Relaxed surfaces of SrNiSn3 (I4mm)

Miller indices refer to the conventional cell with roughly a = 4.7 Å, c = 10.9 Å. A slab's termination, or an adsorbate's site, needn't be the most stable one. Unless it was free, the lattice is the bulk crystal's, which may come from another functional.

A (112) slab with O added as an adsorbate (3 Ni, 1 O, 9 Sn and 3 Sr atoms), relaxed in RPBE with the first 9 atoms held:
16
Lattice="6.5394 0 0 0 6.8398 0 0 0 22.5589" pbc="T T F"
Sn 1.995 0 6.357
Sn 4.5 1.686 6.814
Sn 4.5 5.154 6.814
Sr 1.183 3.42 6.967
Ni 6.362 0 7.754
Sn 3.621 3.42 9.365
Sr 2.968 0 9.766
Sn 6.235 1.71 9.767
Sn 6.235 5.13 9.767
Ni 1.396 3.405 10.543
Sn 5.58 0.054 12.618
Sn 1.498 1.777 12.653
Sn 1.704 4.806 12.739
Sr 4.837 3.448 12.759
Ni 3.149 6.805 12.826
O 6.324 5.131 13.535

A (112) slab with O added as an adsorbate (3 Ni, 1 O, 9 Sn and 3 Sr atoms), relaxed in RPBE with the first 9 atoms held:
16
Lattice="6.5394 0 0 0 6.8398 0 0 0 22.5589" pbc="T T F"
Sn 1.995 0 6.357
Sn 4.5 1.686 6.814
Sn 4.5 5.154 6.814
Sr 1.183 3.42 6.967
Ni 6.362 0 7.754
Sn 3.621 3.42 9.365
Sr 2.968 0 9.766
Sn 6.235 1.71 9.767
Sn 6.235 5.13 9.767
Ni 1.428 3.42 10.598
Sn 5.454 0.155 12.321
Sn 1.454 1.682 12.595
Sr 4.457 3.526 12.824
Sn 1.101 4.751 12.931
Ni 3.081 6.631 13.058
O 2.964 4.968 13.896

A (112) slab with O added as an adsorbate (3 Ni, 1 O, 9 Sn and 3 Sr atoms), relaxed in RPBE with the first 9 atoms held:
16
Lattice="6.5394 0 0 0 6.8398 0 0 0 22.5589" pbc="T T F"
Sn 1.995 0 6.357
Sn 4.5 1.686 6.814
Sn 4.5 5.154 6.814
Sr 1.183 3.42 6.967
Ni 6.362 0 7.754
Sn 3.621 3.42 9.365
Sr 2.968 0 9.766
Sn 6.235 1.71 9.767
Sn 6.235 5.13 9.767
Ni 1.432 3.42 10.593
Sn 5.412 0 12.418
Sn 1.289 1.833 12.697
Sn 1.289 5.007 12.697
Sr 4.646 3.42 12.831
Ni 2.999 0 13.051
O 0.302 3.42 13.789

A (112) slab with CO added as an adsorbate (1 C, 3 Ni, 1 O, 9 Sn and 3 Sr atoms), relaxed in RPBE with the first 9 atoms held:
17
Lattice="6.5394 0 0 0 6.8398 0 0 0 22.5589" pbc="T T F"
Sn 1.995 0 6.357
Sn 4.5 1.686 6.814
Sn 4.5 5.154 6.814
Sr 1.183 3.42 6.967
Ni 6.362 0 7.754
Sn 3.621 3.42 9.365
Sr 2.968 0 9.766
Sn 6.235 1.71 9.767
Sn 6.235 5.13 9.767
Ni 1.413 3.421 10.594
Sn 5.497 6.838 12.422
Sn 1.392 1.784 12.678
Sr 4.63 3.417 12.666
Sn 1.398 5.063 12.676
Ni 3.147 0.007 13.36
C 3.381 0.002 15.113
O 3.511 6.834 16.271

A (112) slab (3 Ni, 9 Sn and 3 Sr atoms), relaxed in RPBE with the first 9 atoms held:
15
Lattice="6.5394 0 0 0 6.8398 0 0 0 22.5589" pbc="T T F"
Sn 1.995 0 6.357
Sn 4.5 1.686 6.814
Sn 4.5 5.154 6.814
Sr 1.183 3.42 6.967
Ni 6.362 0 7.754
Sn 3.621 3.42 9.365
Sr 2.968 0 9.766
Sn 6.235 1.71 9.767
Sn 6.235 5.13 9.767
Ni 1.41 3.42 10.572
Sn 5.56 0 12.516
Sr 4.637 3.42 12.596
Sn 1.412 1.852 12.732
Sn 1.412 4.987 12.733
Ni 3.112 0 12.868
